Relaxed structures from a DFT study of interstitial N at the metastable form of the coincidence interface of RuAl(110) with O-terminated α-quartz SiO2(0001)

They can include metastable forms and reference structures, such as a clean host or a free molecule. Learned potentials proposed many of the starting structures, and made any amorphous part.

A slab (Al66NO72Ru66Si30, net moment 6.8 μB), relaxed in r2SCAN with the first 38 atoms held:
235
Lattice="0 8.4365 0 -14.9137 0 0 0 0 36.83" pbc="T T F"
Si -7.109 1.477 15.143
Si -12.149 1.539 15.18
Si -4.589 5.694 15.153
Si -9.642 5.775 15.157
Si -14.53 5.957 15.245
Si -2.191 1.655 15.305
O -5.841 2.028 15.995
O -3.254 6.054 16.011
O -13.243 0.809 16.136
O -10.845 1.827 16.102
O -10.687 4.999 16.139
O -5.65 5.104 16.231
O -13.221 6.101 16.18
O -8.434 6.204 16.172
O -8.008 0.705 16.287
O -0.905 1.721 16.315
O -3.345 1.263 16.419
O -0.666 5.483 16.441
Al -2.251 5.518 17.443
Al -5.066 1.272 17.483
Al -14.29 1.354 17.501
Ru -9.938 3.483 17.603
Ru -6.444 3.463 17.618
Al -10.987 1.09 17.748
Al -8.128 5.328 17.744
Al -11.145 5.762 17.732
Ru -9.379 7.643 17.661
Ru -12.75 7.711 17.687
Ru -3.587 7.673 17.713
Al -8.199 1.656 17.82
Ru -0.695 3.489 17.815
Al -14.022 5.457 17.786
Ru -6.732 7.784 17.778
Al -2.129 1.328 17.915
Ru -3.637 3.45 17.902
Al -5.231 5.747 17.865
Ru -0.716 7.587 17.907
Ru -12.616 3.34 17.99
O -3.82 2.891 6.539
O -10.698 7.765 6.499
O -8.728 2.829 6.587
O -1.264 7.032 6.572
O -6.33 7.069 6.592
O -13.502 3.03 6.669
O -4.757 2.113 7.599
O -12.022 5.123 7.566
O -2.283 6.342 7.617
O -9.626 2.009 7.65
O -7.225 6.281 7.682
O -12.547 6.458 7.763
Si -13.15 3.913 7.932
Si -11.303 7.563 7.981
Si -8.734 3.277 8.139
Si -3.82 3.35 8.089
Si -6.301 7.539 8.137
Si -1.308 7.548 8.104
O -1.893 0.548 8.483
O -12.095 0.376 8.634
O -4.467 4.713 8.588
O -6.961 0.453 8.655
O -9.454 4.585 8.672
O -14.402 4.665 8.666
O -12.459 2.995 9.102
O -7.483 2.983 9.123
O -2.607 3.001 9.09
O -10.19 7.08 9.073
O -5.05 7.221 9.111
O -0.147 7.215 9.166
Si -12.058 1.569 9.708
Si -2.03 1.615 9.683
Si -4.547 5.823 9.748
Si -6.996 1.594 9.787
Si -14.495 5.815 9.769
Si -9.589 5.757 9.758
O -10.56 1.693 10.327
O -0.613 1.909 10.382
O -8.135 6.031 10.434
O -5.542 1.827 10.461
O -13.072 6.062 10.487
O -3.117 6.084 10.458
O -3.046 1.03 10.81
O -8.038 1.143 10.942
O -13.062 1.202 10.949
O -5.605 5.308 10.859
O -0.61 5.372 10.948
O -10.582 5.278 10.953
Si -9.539 1.324 11.506
Si -4.47 1.254 11.524
Si -7.061 5.506 11.522
Si -14.529 1.446 11.557
Si -12.03 5.561 11.596
Si -2.06 5.599 11.58
O -4.972 8.287 12.148
O -7.489 4.096 12.196
O -2.527 4.18 12.199
O -9.948 8.376 12.236
O -0.194 0.1 12.255
O -12.525 4.219 12.345
O -9.569 2.527 12.596
O -4.3 2.311 12.748
O -14.515 2.57 12.732
O -6.953 6.622 12.693
O -11.961 6.725 12.717
O -2.001 6.704 12.778
Si -8.537 3.542 13.297
Si -3.447 3.536 13.341
Si -5.948 7.715 13.302
Si -10.984 7.83 13.34
Si -13.545 3.64 13.443
Si -1.098 7.883 13.409
O -6.798 0.495 13.923
O -11.862 0.619 13.9
O -4.43 4.652 13.942
O -9.295 4.821 13.919
O -14.431 4.823 14.111
O -2.048 0.527 14.165
O -7.825 2.78 14.525
O -5.09 7.086 14.511
O -2.516 3.05 14.593
O -10.2 7.173 14.587
O -0.129 7.316 14.581
O -12.748 2.947 14.666
Ru -6.613 1.346 19.707
Ru -12.631 1.454 19.653
Ru -3.616 5.539 19.72
Ru -9.62 5.59 19.739
Ru -0.626 1.334 19.805
Ru -9.633 1.359 19.779
Ru -3.712 1.391 19.79
Al -8.133 3.476 19.764
Ru -12.595 5.537 19.766
Ru -6.673 5.597 19.783
Ru -0.726 5.639 19.751
Al -11.117 7.683 19.752
Al -5.126 7.684 19.808
Al -2.125 3.449 19.904
Al -14.217 3.521 19.942
Al -10.998 3.5 19.917
Al -5.219 3.498 19.859
Al -14.035 7.691 19.859
Al -8.155 7.696 19.86
Al -2.236 7.736 19.887
Al -8.108 1.346 21.869
Al -14.081 1.365 21.927
Al -11.145 1.379 21.874
Al -5.171 1.372 21.909
Al -2.173 1.355 21.901
Ru -12.609 3.483 21.935
Ru -9.582 3.464 21.942
Ru -6.667 3.484 21.92
Ru -3.667 3.467 21.943
Al -14.119 5.589 21.901
Al -11.096 5.575 21.895
Al -8.16 5.607 21.895
Al -5.126 5.576 21.87
Al -2.181 5.59 21.926
Ru -12.591 7.688 21.896
Ru -9.651 7.703 21.903
Ru -6.63 7.684 21.918
Ru -3.675 7.692 21.931
Ru -0.671 7.693 21.933
Ru -0.699 3.472 21.992
Ru -12.603 1.365 24.015
Ru -9.638 1.374 23.986
Ru -6.641 1.37 24.003
Ru -3.651 1.36 24.024
Ru -0.691 1.37 24.033
Al -11.117 3.479 24.038
Ru -12.615 5.582 23.999
Ru -9.621 5.573 24.019
Ru -6.634 5.564 23.992
Ru -3.671 5.582 24.029
Ru -0.687 5.576 24.035
Al -14.097 7.694 24.039
Al -11.133 7.687 24.018
Al -8.145 7.689 24
Al -5.146 7.693 24.023
Al -2.165 7.685 24.044
Al -14.089 3.471 24.07
Al -8.117 3.47 24.076
Al -5.15 3.463 24.054
Al -2.204 3.476 24.101
Al -8.149 1.341 26.024
Al -14.105 1.366 26.116
Al -11.114 1.378 26.099
Al -5.14 1.355 26.095
Al -14.097 5.586 26.107
Al -11.139 5.574 26.08
Al -8.094 5.582 26.086
Al -5.167 5.57 26.113
Ru -9.666 7.682 26.116
Ru -6.622 7.673 26.095
Ru -3.658 7.689 26.141
Al -2.181 1.373 26.164
Ru -12.582 3.473 26.167
Ru -9.572 3.485 26.199
Ru -3.71 3.467 26.203
Ru -0.683 3.474 26.177
Al -2.193 5.571 26.165
Ru -12.614 7.701 26.153
Ru -0.683 7.693 26.159
Ru -6.66 3.466 26.26
Ru -6.696 1.298 28.096
Al -8.18 7.717 28.054
Ru -9.61 1.372 28.222
Al -14.081 3.483 28.203
Al -2.161 3.483 28.202
Ru -9.647 5.623 28.187
Al -14.071 7.701 28.218
Al -5.097 7.7 28.223
Al -2.207 7.681 28.189
Ru -0.647 1.343 28.349
Ru -12.584 1.399 28.29
Al -10.995 3.486 28.27
Ru -3.738 5.538 28.296
Ru -12.577 5.575 28.268
Ru -0.638 5.611 28.321
Ru -6.635 5.706 28.309
Al -11.209 7.724 28.279
Ru -3.717 1.394 28.358
Ru -8.074 3.546 28.489
Al -5.284 3.476 28.509
N -6.621 2.641 29.786
Al -2.213 5.577 30.123
Al -5.378 1.189 30.227
Al -2.176 1.371 30.16
Ru -6.96 7.602 30.154
Ru -9.534 7.731 30.247
Ru -11.007 1.333 30.271
Al -8.111 1.491 30.277
Al -14.042 1.728 30.292
Ru -12.372 3.504 30.33
Al -14.047 5.272 30.267
Al -8.333 5.396 30.286
Ru -11.037 5.703 30.266

A slab (Al66NO72Ru66Si30, net moment 4 μB), relaxed in r2SCAN with the first 38 atoms held:
235
Lattice="0 8.4365 0 -14.9137 0 0 0 0 36.83" pbc="T T F"
Si -7.109 1.477 15.143
Si -12.149 1.539 15.18
Si -4.589 5.694 15.153
Si -9.642 5.775 15.157
Si -14.53 5.957 15.245
Si -2.191 1.655 15.305
O -5.841 2.028 15.995
O -3.254 6.054 16.011
O -13.243 0.809 16.136
O -10.845 1.827 16.102
O -10.687 4.999 16.139
O -5.65 5.104 16.231
O -13.221 6.101 16.18
O -8.434 6.204 16.172
O -8.008 0.705 16.287
O -0.905 1.721 16.315
O -3.345 1.263 16.419
O -0.666 5.483 16.441
Al -2.251 5.518 17.443
Al -5.066 1.272 17.483
Al -14.29 1.354 17.501
Ru -9.938 3.483 17.603
Ru -6.444 3.463 17.618
Al -10.987 1.09 17.748
Al -8.128 5.328 17.744
Al -11.145 5.762 17.732
Ru -9.379 7.643 17.661
Ru -12.75 7.711 17.687
Ru -3.587 7.673 17.713
Al -8.199 1.656 17.82
Ru -0.695 3.489 17.815
Al -14.022 5.457 17.786
Ru -6.732 7.784 17.778
Al -2.129 1.328 17.915
Ru -3.637 3.45 17.902
Al -5.231 5.747 17.865
Ru -0.716 7.587 17.907
Ru -12.616 3.34 17.99
O -3.82 2.892 6.539
O -10.695 7.763 6.499
O -8.73 2.83 6.587
O -1.263 7.031 6.573
O -6.329 7.068 6.592
O -13.497 3.03 6.667
O -4.758 2.113 7.598
O -12.021 5.124 7.562
O -2.283 6.342 7.617
O -9.628 2.011 7.65
O -7.225 6.28 7.682
O -12.545 6.459 7.764
Si -13.148 3.914 7.93
Si -11.301 7.564 7.981
Si -8.736 3.277 8.14
Si -3.82 3.35 8.088
Si -6.302 7.539 8.137
Si -1.307 7.548 8.105
O -1.893 0.547 8.483
O -12.092 0.378 8.632
O -4.467 4.714 8.588
O -6.962 0.453 8.653
O -9.454 4.586 8.672
O -14.401 4.665 8.664
O -12.457 2.997 9.101
O -7.485 2.983 9.123
O -2.606 3.001 9.09
O -10.188 7.081 9.074
O -5.051 7.221 9.111
O -0.147 7.214 9.167
Si -12.056 1.571 9.706
Si -2.03 1.614 9.683
Si -4.547 5.823 9.748
Si -6.997 1.594 9.786
Si -14.495 5.813 9.769
Si -9.588 5.758 9.759
O -10.559 1.694 10.328
O -0.613 1.909 10.381
O -8.133 6.031 10.435
O -5.543 1.827 10.461
O -13.072 6.059 10.487
O -3.117 6.085 10.458
O -3.046 1.03 10.809
O -8.037 1.141 10.942
O -13.061 1.202 10.947
O -5.604 5.308 10.86
O -0.61 5.369 10.946
O -10.58 5.28 10.955
Si -9.538 1.324 11.506
Si -4.47 1.254 11.524
Si -7.06 5.506 11.522
Si -14.527 1.447 11.556
Si -12.029 5.562 11.596
Si -2.06 5.598 11.579
O -4.972 8.287 12.148
O -7.488 4.095 12.196
O -2.527 4.18 12.2
O -9.948 8.375 12.235
O -0.191 0.101 12.256
O -12.521 4.219 12.348
O -9.567 2.527 12.596
O -4.301 2.311 12.748
O -14.514 2.572 12.73
O -6.952 6.622 12.694
O -11.963 6.727 12.716
O -1.999 6.704 12.777
Si -8.537 3.542 13.297
Si -3.448 3.536 13.341
Si -5.947 7.715 13.303
Si -10.984 7.83 13.339
Si -13.544 3.641 13.443
Si -1.097 7.883 13.409
O -6.798 0.495 13.923
O -11.862 0.62 13.9
O -4.43 4.652 13.943
O -9.294 4.821 13.919
O -14.431 4.824 14.111
O -2.048 0.527 14.164
O -7.825 2.78 14.526
O -5.089 7.087 14.512
O -2.516 3.05 14.593
O -10.201 7.172 14.586
O -0.129 7.316 14.582
O -12.75 2.947 14.667
Ru -6.612 1.347 19.71
Ru -12.629 1.455 19.653
Ru -3.619 5.541 19.725
Ru -9.617 5.592 19.741
Al -11.114 7.684 19.749
Ru -0.628 1.335 19.804
Ru -9.631 1.361 19.78
Ru -3.716 1.393 19.792
Al -8.13 3.477 19.764
Ru -12.594 5.54 19.767
Ru -6.672 5.6 19.786
Ru -0.728 5.642 19.751
Al -5.126 7.684 19.807
Al -14.217 3.523 19.936
Al -10.997 3.503 19.913
Al -5.219 3.501 19.858
Al -2.126 3.451 19.899
Al -14.039 7.693 19.855
Al -8.153 7.698 19.858
Al -2.239 7.738 19.887
Al -8.105 1.347 21.879
Al -14.086 1.368 21.923
Al -11.135 1.379 21.88
Al -5.174 1.372 21.924
Al -2.179 1.356 21.904
Ru -12.608 3.484 21.929
Ru -9.584 3.466 21.937
Ru -6.665 3.48 21.917
Ru -3.667 3.469 21.938
Al -14.12 5.59 21.9
Al -11.093 5.578 21.898
Al -8.148 5.604 21.907
Al -5.137 5.574 21.892
Al -2.189 5.591 21.93
Ru -12.591 7.691 21.885
Ru -9.645 7.702 21.899
Ru -6.629 7.686 21.918
Ru -3.68 7.692 21.934
Ru -0.676 7.693 21.929
Ru -0.702 3.475 21.98
Ru -12.604 1.368 24.003
Ru -9.623 1.38 24.002
Ru -6.643 1.367 24.033
Ru -3.655 1.36 24.037
Ru -0.697 1.368 24.03
Al -14.103 3.474 24.044
Al -11.112 3.486 24.023
Al -8.117 3.475 24.049
Al -5.144 3.467 24.035
Ru -12.614 5.589 23.996
Ru -9.614 5.581 24.028
Ru -6.638 5.57 24.038
Ru -3.673 5.585 24.047
Ru -0.692 5.582 24.031
Al -14.103 7.697 24.024
Al -11.133 7.694 24
Al -8.14 7.693 23.999
Al -5.148 7.692 24.034
Al -2.168 7.687 24.042
Al -2.195 3.477 24.085
Al -14.118 1.368 26.101
Al -11.107 1.393 26.078
Al -8.14 1.356 26.103
Al -5.141 1.361 26.135
Ru -12.608 3.485 26.12
Al -14.113 5.591 26.099
Al -11.114 5.582 26.085
Ru -12.625 7.709 26.132
Ru -9.664 7.7 26.091
Ru -6.631 7.681 26.112
Ru -3.653 7.688 26.146
Al -2.178 1.368 26.183
Ru -9.549 3.493 26.19
Ru -6.658 3.467 26.183
Ru -3.688 3.466 26.182
Ru -0.683 3.472 26.168
Al -8.132 5.601 26.17
Al -5.174 5.569 26.167
Al -2.185 5.573 26.185
Ru -0.684 7.692 26.159
Al -8.185 7.727 28.022
Al -11.039 3.483 28.115
Ru -6.639 1.341 28.244
Ru -12.577 1.426 28.233
Al -14.066 3.495 28.201
Al -2.158 3.477 28.204
Ru -12.584 5.589 28.208
Al -5.116 7.633 28.178
Al -14.077 7.707 28.22
Al -11.181 7.728 28.173
Al -2.182 7.68 28.197
Ru -9.661 1.366 28.271
Al -5.222 3.493 28.299
Ru -3.696 5.546 28.322
Ru -9.723 5.631 28.322
Ru -0.611 5.591 28.345
Ru -3.706 1.376 28.387
Ru -0.627 1.356 28.365
Ru -8.058 3.474 28.399
Ru -6.707 5.63 28.401
Al -2.167 5.566 30.148
Ru -7.001 7.494 30.14
Al -2.151 1.352 30.179
Al -8.119 1.608 30.246
Ru -9.466 7.851 30.193
Al -5.257 0.862 30.253
Ru -11.291 1.061 30.325
Al -13.944 1.663 30.269
Ru -12.014 3.533 30.304
Al -13.905 5.289 30.284
N -10.435 4.747 30.351
Al -8.492 5.138 30.388
Ru -11.491 6.315 30.364

A slab (Al66NO72Ru66Si30, net moment 5.7 μB), relaxed in r2SCAN with the first 38 atoms held:
235
Lattice="0 8.4365 0 -14.9137 0 0 0 0 36.83" pbc="T T F"
Si -7.109 1.477 15.143
Si -12.149 1.539 15.18
Si -4.589 5.694 15.153
Si -9.642 5.775 15.157
Si -14.53 5.957 15.245
Si -2.191 1.655 15.305
O -5.841 2.028 15.995
O -3.254 6.054 16.011
O -13.243 0.809 16.136
O -10.845 1.827 16.102
O -10.687 4.999 16.139
O -5.65 5.104 16.231
O -13.221 6.101 16.18
O -8.434 6.204 16.172
O -8.008 0.705 16.287
O -0.905 1.721 16.315
O -3.345 1.263 16.419
O -0.666 5.483 16.441
Al -2.251 5.518 17.443
Al -5.066 1.272 17.483
Al -14.29 1.354 17.501
Ru -9.938 3.483 17.603
Ru -6.444 3.463 17.618
Al -10.987 1.09 17.748
Al -8.128 5.328 17.744
Al -11.145 5.762 17.732
Ru -9.379 7.643 17.661
Ru -12.75 7.711 17.687
Ru -3.587 7.673 17.713
Al -8.199 1.656 17.82
Ru -0.695 3.489 17.815
Al -14.022 5.457 17.786
Ru -6.732 7.784 17.778
Al -2.129 1.328 17.915
Ru -3.637 3.45 17.902
Al -5.231 5.747 17.865
Ru -0.716 7.587 17.907
Ru -12.616 3.34 17.99
O -3.821 2.892 6.539
O -10.696 7.765 6.498
O -8.73 2.83 6.587
O -1.265 7.031 6.573
O -6.33 7.068 6.592
O -13.499 3.032 6.667
O -4.758 2.113 7.599
O -12.02 5.123 7.567
O -2.284 6.342 7.618
O -9.628 2.01 7.651
O -7.225 6.28 7.682
O -12.546 6.458 7.763
Si -13.149 3.914 7.931
Si -11.302 7.564 7.981
Si -8.736 3.277 8.139
Si -3.821 3.35 8.089
Si -6.302 7.538 8.137
Si -1.308 7.548 8.105
O -1.893 0.548 8.483
O -12.093 0.377 8.633
O -4.468 4.713 8.589
O -6.962 0.452 8.654
O -9.454 4.585 8.673
O -14.401 4.665 8.665
O -12.459 2.995 9.101
O -7.484 2.982 9.123
O -2.606 3.001 9.09
O -10.189 7.08 9.074
O -5.051 7.221 9.111
O -0.147 7.215 9.167
Si -12.057 1.57 9.707
Si -2.03 1.615 9.683
Si -4.547 5.823 9.748
Si -6.997 1.593 9.786
Si -14.495 5.815 9.769
Si -9.589 5.758 9.759
O -10.56 1.694 10.328
O -0.613 1.909 10.382
O -8.134 6.031 10.435
O -5.543 1.826 10.461
O -13.072 6.062 10.487
O -3.117 6.085 10.458
O -3.046 1.03 10.809
O -8.038 1.142 10.942
O -13.062 1.202 10.948
O -5.605 5.308 10.861
O -0.61 5.371 10.948
O -10.581 5.279 10.955
Si -9.539 1.323 11.506
Si -4.47 1.254 11.524
Si -7.06 5.506 11.523
Si -14.528 1.446 11.557
Si -12.03 5.562 11.596
Si -2.06 5.598 11.58
O -4.973 8.287 12.148
O -7.488 4.095 12.196
O -2.527 4.18 12.199
O -9.948 8.375 12.235
O -0.193 0.1 12.255
O -12.524 4.219 12.345
O -9.568 2.527 12.596
O -4.301 2.311 12.748
O -14.515 2.57 12.732
O -6.953 6.622 12.694
O -11.962 6.725 12.718
O -2.001 6.704 12.778
Si -8.537 3.542 13.297
Si -3.448 3.535 13.341
Si -5.948 7.715 13.303
Si -10.984 7.83 13.34
Si -13.544 3.64 13.443
Si -1.098 7.883 13.409
O -6.798 0.495 13.923
O -11.862 0.619 13.9
O -4.43 4.652 13.942
O -9.295 4.821 13.919
O -14.431 4.823 14.111
O -2.048 0.527 14.165
O -7.825 2.78 14.526
O -5.09 7.087 14.512
O -2.516 3.05 14.593
O -10.2 7.173 14.587
O -0.129 7.316 14.581
O -12.748 2.947 14.666
Ru -6.613 1.345 19.708
Ru -12.629 1.453 19.654
Ru -3.617 5.541 19.722
Ru -9.618 5.59 19.74
Ru -0.728 5.642 19.749
Ru -0.627 1.333 19.804
Ru -9.632 1.359 19.78
Ru -3.716 1.391 19.792
Al -8.131 3.476 19.762
Ru -12.594 5.537 19.766
Ru -6.674 5.599 19.784
Al -11.116 7.683 19.751
Al -5.125 7.684 19.809
Al -2.126 3.45 19.898
Al -14.216 3.522 19.937
Al -10.997 3.5 19.914
Al -5.221 3.499 19.857
Al -14.034 7.692 19.86
Al -8.156 7.697 19.86
Al -2.239 7.737 19.887
Al -8.106 1.343 21.878
Al -14.081 1.365 21.921
Al -11.135 1.379 21.88
Al -5.179 1.373 21.921
Al -2.18 1.358 21.902
Ru -12.607 3.483 21.932
Ru -9.58 3.463 21.938
Ru -6.669 3.482 21.918
Ru -3.67 3.47 21.934
Al -14.12 5.591 21.898
Al -11.091 5.573 21.897
Al -8.156 5.605 21.903
Al -5.13 5.576 21.879
Al -2.184 5.591 21.927
Ru -12.587 7.688 21.895
Ru -9.652 7.702 21.904
Ru -6.629 7.686 21.915
Ru -3.676 7.693 21.936
Ru -0.675 7.695 21.932
Ru -0.7 3.474 21.98
Ru -12.601 1.357 24.006
Ru -9.624 1.37 24.006
Ru -6.651 1.371 24.036
Ru -3.661 1.361 24.029
Ru -0.696 1.369 24.022
Al -14.093 3.473 24.043
Al -11.11 3.476 24.025
Al -5.15 3.468 24.036
Ru -12.614 5.587 23.995
Ru -9.62 5.576 24.026
Ru -6.629 5.572 24.009
Ru -3.668 5.59 24.038
Ru -0.688 5.585 24.033
Al -14.104 7.694 24.037
Al -11.139 7.687 24.028
Al -8.139 7.688 23.994
Al -5.148 7.696 24.03
Al -8.124 3.476 24.063
Al -2.202 3.478 24.071
Al -2.156 7.69 24.061
Al -14.112 1.367 26.077
Al -11.11 1.367 26.089
Al -8.155 1.352 26.118
Al -5.146 1.367 26.136
Ru -12.591 3.461 26.13
Ru -0.689 3.484 26.141
Al -14.1 5.58 26.104
Al -11.129 5.571 26.074
Al -8.089 5.586 26.106
Al -5.173 5.573 26.136
Ru -9.649 7.682 26.101
Ru -6.629 7.694 26.103
Ru -3.656 7.694 26.146
Al -2.192 1.368 26.151
Ru -9.567 3.475 26.202
Ru -6.669 3.457 26.205
Ru -3.693 3.473 26.171
Al -2.183 5.587 26.176
Ru -12.647 7.689 26.179
Ru -0.66 7.692 26.197
Al -8.16 7.716 28.041
Ru -6.663 1.344 28.247
Ru -12.621 1.41 28.23
Al -14.079 3.469 28.151
Al -11.021 3.476 28.208
Al -2.163 3.496 28.177
Ru -9.645 5.601 28.213
Al -11.164 7.65 28.164
Al -5.118 7.656 28.182
Al -2.196 7.681 28.204
Ru -9.716 1.329 28.327
Ru -0.663 1.38 28.254
Al -5.228 3.483 28.299
Ru -12.558 5.524 28.253
Ru -6.659 5.622 28.336
Ru -3.705 5.552 28.312
Ru -0.608 5.6 28.342
Ru -3.702 1.392 28.385
Ru -8.096 3.461 28.44
Al -14.035 7.665 28.421
N -13.145 0.227 29.906
Al -2.172 5.557 30.142
Al -5.238 0.924 30.244
Al -2.104 1.406 30.152
Ru -6.95 7.559 30.15
Ru -9.492 7.71 30.229
Ru -11.371 0.81 30.33
Al -8.159 1.515 30.257
Al -14.161 1.797 30.326
Ru -12.242 3.409 30.322
Al -13.994 5.114 30.251
Al -8.303 5.253 30.284
Ru -11.065 5.714 30.274
